Relaxed structures: Fd-3m NdPt2(110) on Fd-3m PrPt2(110)

1 cell of NdPt2(110) on 1 of PrPt2(110), with [1-10] along [1-10]; the film is strained by +0.4% and +0.4% in the plane and −0.1% along its normal. The learned potential PET-MAD placed the film on the substrate, for up to three pairs of terminations. DFT then relaxed up to 6 Å on each side of the interface, with the rest of the substrate held and the rest of the film rigid, and the same atoms of each slab alone.

The interface (10 Nd, 10 Pr and 40 Pt atoms), relaxed in r2SCAN+rVV10:
60
Lattice="5.4933 0 0 0 7.7687 0 0 0 40.32" pbc="T T F"
Pt 2.754 7.176 6.642
Pr 2.748 2.242 7.306
Pr 0.003 7.57 7.469
Pt 1.358 4.801 7.998
Pt 4.139 4.802 7.998
Pt 0.003 2.58 8.726
Pt 2.747 6.768 9.234
Pt 1.369 0.973 10.454
Pt 4.127 0.972 10.452
Pr 2.747 3.751 10.485
Pr 5.492 5.841 10.551
Pt 0.001 2.917 11.831
Pt 2.749 6.839 11.928
Pr 0 0 13.257
Pr 2.747 1.942 13.257
Pt 1.373 4.856 13.257
Pt 4.12 4.856 13.257
Pt 0 2.902 14.597
Pt 2.747 6.784 14.629
Pt 1.376 0.965 15.986
Pt 4.122 0.963 15.986
Pr 2.749 3.874 15.997
Pr 0.002 5.823 15.998
Pt 0.001 2.91 17.344
Pt 2.747 6.788 17.36
Pr 2.745 1.938 18.727
Pt 4.119 4.848 18.737
Pt 1.372 4.85 18.737
Pr 5.491 7.757 18.733
Pt 0 2.909 20.084
Pt 2.747 6.789 20.1
Pt 1.376 0.968 21.46
Pt 4.122 0.964 21.46
Nd 2.749 3.88 21.452
Nd 0.002 5.819 21.46
Pt 0 2.913 22.804
Pt 2.747 6.795 22.826
Nd 5.492 0.003 24.162
Nd 2.745 1.937 24.162
Pt 1.371 4.853 24.172
Pt 4.119 4.85 24.172
Pt 0 2.908 25.518
Pt 2.747 6.78 25.558
Pt 1.379 0.978 26.866
Pt 4.118 0.974 26.867
Nd 2.746 3.892 26.868
Nd 0.003 5.832 26.867
Pt 0.001 2.958 28.2
Pt 2.748 6.809 28.3
Nd 2.748 1.963 29.571
Nd 5.492 7.635 29.643
Pt 1.379 4.859 29.672
Pt 4.12 4.86 29.671
Pt 0.005 2.889 30.897
Pt 2.748 6.454 31.412
Pt 1.391 0.91 32.124
Pt 4.1 0.918 32.124
Nd 2.736 3.675 32.664
Nd 5.482 6.118 32.827
Pt 5.484 3.28 33.489

The strained slab of Fd-3m NdPt2(110) alone (10 Nd and 20 Pt atoms), relaxed in r2SCAN+rVV10:
30
Lattice="5.4933 0 0 0 7.7687 0 0 0 26.88" pbc="T T F"
Pt 5.486 3.205 6.903
Nd 2.739 3.651 7.883
Nd 5.487 5.892 7.953
Pt 1.38 0.899 8.28
Pt 4.103 0.902 8.281
Pt 2.743 6.51 9.074
Pt 5.491 2.869 9.478
Pt 1.377 4.837 10.725
Pt 4.114 4.84 10.723
Nd 2.744 1.937 10.791
Nd 5.491 7.72 10.793
Pt 5.49 2.936 12.129
Pt 2.745 6.804 12.055
Pt 1.377 0.969 13.45
Pt 4.117 0.965 13.451
Nd 2.745 3.882 13.452
Nd 0.001 5.822 13.451
Pt -0.001 2.948 14.784
Pt 2.747 6.799 14.884
Nd 2.746 1.953 16.156
Nd 5.491 7.626 16.228
Pt 1.377 4.849 16.256
Pt 4.119 4.85 16.255
Pt 0.003 2.879 17.481
Pt 2.746 6.445 17.996
Pt 1.389 0.901 18.708
Pt 4.098 0.908 18.708
Nd 2.734 3.665 19.248
Nd 5.48 6.108 19.411
Pt 5.482 3.27 20.073

The interface (10 Nd, 10 Pr and 40 Pt atoms), relaxed in r2SCAN+rVV10:
60
Lattice="5.4933 0 0 0 7.7687 0 0 0 40.32" pbc="T T F"
Pr 2.743 3.681 6.976
Pr 0.001 6.046 6.965
Pt 1.376 0.973 7.494
Pt 4.125 0.968 7.495
Pt 0 3.207 8.145
Pt 2.749 6.508 8.144
Pt 1.382 4.851 9.808
Pt 4.127 4.862 9.807
Pr 2.752 2.006 9.948
Pr 0.007 7.701 9.951
Pt 0.002 2.937 11.231
Pt 2.749 6.772 11.235
Pt 1.373 0.971 12.624
Pt 4.12 0.971 12.624
Pr 2.747 3.884 12.624
Pr 0 5.827 12.624
Pt 0 2.913 13.998
Pt 2.747 6.798 13.998
Pr 2.772 1.931 15.343
Pt 1.388 4.842 15.338
Pt 4.13 4.854 15.358
Pr 0.027 7.636 15.517
Pt 0.018 2.924 16.66
Pt 2.731 6.794 16.743
Pt 4.157 1.01 18.031
Pt 1.447 1.079 18.064
Pr 2.762 3.881 18.164
Pr 0.049 6.171 18.914
Pt 0.009 3.081 19.339
Pt 2.799 6.83 19.463
Pt 1.016 0.923 20.731
Pt 3.792 4.637 20.854
Nd 3.764 1.555 21.267
Nd 1.036 3.847 22.023
Pt 2.348 6.652 22.118
Pt 5.13 6.725 22.158
Pt 1.065 0.933 23.43
Pt 3.769 4.81 23.514
Nd 3.759 0.091 24.644
Pt 2.401 2.88 24.828
Pt 5.151 2.876 24.804
Nd 1.014 5.802 24.822
Pt 1.026 0.924 26.148
Pt 3.773 4.805 26.151
Nd 3.776 1.893 27.515
Nd 1.026 3.833 27.516
Pt 5.151 6.746 27.514
Pt 2.397 6.75 27.515
Pt 1.029 0.944 28.914
Pt 3.775 4.785 28.91
Nd 3.78 0.013 30.189
Nd 1.035 5.711 30.188
Pt 2.41 2.859 30.331
Pt 5.154 2.873 30.332
Pt 1.025 1.216 31.994
Pt 3.773 4.517 31.996
Pt 5.157 6.742 32.645
Pt 2.407 6.757 32.646
Nd 3.772 1.69 33.164
Nd 1.03 4.056 33.177

The strained slab of Fd-3m NdPt2(110) alone (10 Nd and 20 Pt atoms), relaxed in r2SCAN+rVV10:
30
Lattice="5.4933 0 0 0 7.7687 0 0 0 25.92" pbc="T T F"
Nd 1.085 4.376 6.848
Pt 3.833 4.878 7.001
Pt 1.085 1.501 7.153
Nd 3.832 2.125 8.154
Pt 2.454 6.88 8.313
Pt 5.208 6.883 8.314
Pt 3.834 4.881 9.628
Pt 1.088 0.976 9.689
Nd 1.087 5.655 10.739
Pt 2.468 2.885 11.011
Pt 5.2 2.885 11.011
Nd 3.834 7.751 10.957
Pt 1.088 0.953 12.318
Pt 3.834 4.834 12.322
Nd 3.837 1.921 13.685
Nd 1.087 3.861 13.687
Pt 2.459 6.779 13.686
Pt 5.212 6.775 13.684
Pt 1.09 0.973 15.084
Pt 3.837 4.813 15.081
Nd 3.842 0.041 16.36
Nd 1.097 5.74 16.358
Pt 2.471 2.888 16.502
Pt 5.215 2.901 16.503
Pt 1.087 1.245 18.165
Pt 3.835 4.546 18.167
Pt 2.469 6.785 18.817
Pt 5.219 6.771 18.816
Nd 3.833 1.719 19.335
Nd 1.091 4.084 19.347

The interface (10 Nd, 10 Pr and 40 Pt atoms), relaxed in r2SCAN+rVV10:
60
Lattice="5.4933 0 0 0 7.7687 0 0 0 40.32" pbc="T T F"
Pt 5.489 2.725 7.094
Pt 2.747 7.011 7.105
Pr 2.741 2.186 7.586
Pr 5.491 7.541 7.594
Pt 1.373 4.861 8.387
Pt 4.117 4.858 8.388
Pt 0.003 2.881 9.703
Pt 2.746 6.825 9.714
Pt 1.374 0.972 11.044
Pt 4.124 0.971 11.043
Pr 2.745 3.793 10.955
Pr 5.489 5.918 10.955
Pt 0 2.913 12.407
Pt 2.747 6.798 12.407
Pr 0 0 13.78
Pr 2.747 1.942 13.78
Pt 1.373 4.856 13.78
Pt 4.12 4.856 13.78
Pt 0 2.903 15.119
Pt 2.747 6.809 15.119
Pt 1.373 0.972 16.509
Pt 4.12 0.971 16.51
Pr 2.747 3.885 16.511
Pr 0 5.828 16.515
Pt 5.493 2.927 17.859
Pt 2.746 6.785 17.859
Pr 2.745 1.947 19.241
Pr 5.492 7.767 19.245
Pt 1.372 4.856 19.252
Pt 4.119 4.856 19.252
Pt 5.493 2.91 20.6
Pt 2.746 6.802 20.601
Pt 1.371 0.97 21.977
Pt 4.117 0.973 21.977
Nd 2.745 3.885 21.967
Nd 5.491 5.826 21.966
Pt 5.492 2.927 23.319
Pt 2.746 6.786 23.321
Nd 5.492 0 24.678
Nd 2.745 1.941 24.679
Pt 1.373 4.856 24.69
Pt 4.119 4.856 24.69
Pt 5.492 2.915 26.031
Pt 2.745 6.796 26.034
Pt 1.37 0.973 27.398
Pt 4.123 0.969 27.397
Nd 2.748 3.884 27.398
Nd 5.491 5.824 27.399
Pt 0.001 2.935 28.797
Pt 2.748 6.776 28.794
Nd 2.753 2.004 30.072
Nd 0.008 7.702 30.071
Pt 1.382 4.85 30.214
Pt 4.127 4.864 30.216
Pt 5.491 3.207 31.878
Pt 2.746 6.508 31.879
Pt 1.379 0.979 32.529
Pt 4.13 0.965 32.529
Nd 2.744 3.681 33.048
Nd 0.002 6.046 33.06
